Relaxed surfaces of Co2InP (Pmmn)

Miller indices refer to the conventional cell with roughly a = 3.4 Å, b = 5.2 Å, c = 6.4 Å. A slab's termination, or an adsorbate's site, needn't be the most stable one. Unless it was free, the lattice is the bulk crystal's, which may come from another functional.

A (001) slab (12 Co, 6 In and 6 P atoms), relaxed in r2SCAN:
24
Lattice="3.4072 0 0 0 5.243 0 0 0 32.1194" pbc="T T F"
In 0.852 1.311 7.427
Co 2.555 2.648 8.875
Co 2.555 5.216 8.875
P 0.852 3.932 9.164
P 2.555 1.311 10.563
Co 0.852 0.033 10.92
Co 0.852 2.589 10.92
In 2.555 3.932 12.551
In 0.852 1.311 13.371
Co 2.555 2.66 14.99
Co 2.555 5.205 14.99
P 0.852 3.932 15.427
P 2.555 1.311 16.692
Co 0.852 0.038 17.13
Co 0.852 2.583 17.13
In 2.555 3.932 18.748
In 0.852 1.311 19.568
Co 2.555 2.654 21.199
Co 2.555 5.21 21.199
P 0.852 3.932 21.556
P 2.555 1.311 22.955
Co 0.852 0.027 23.244
Co 0.852 2.595 23.244
In 2.555 3.932 24.692
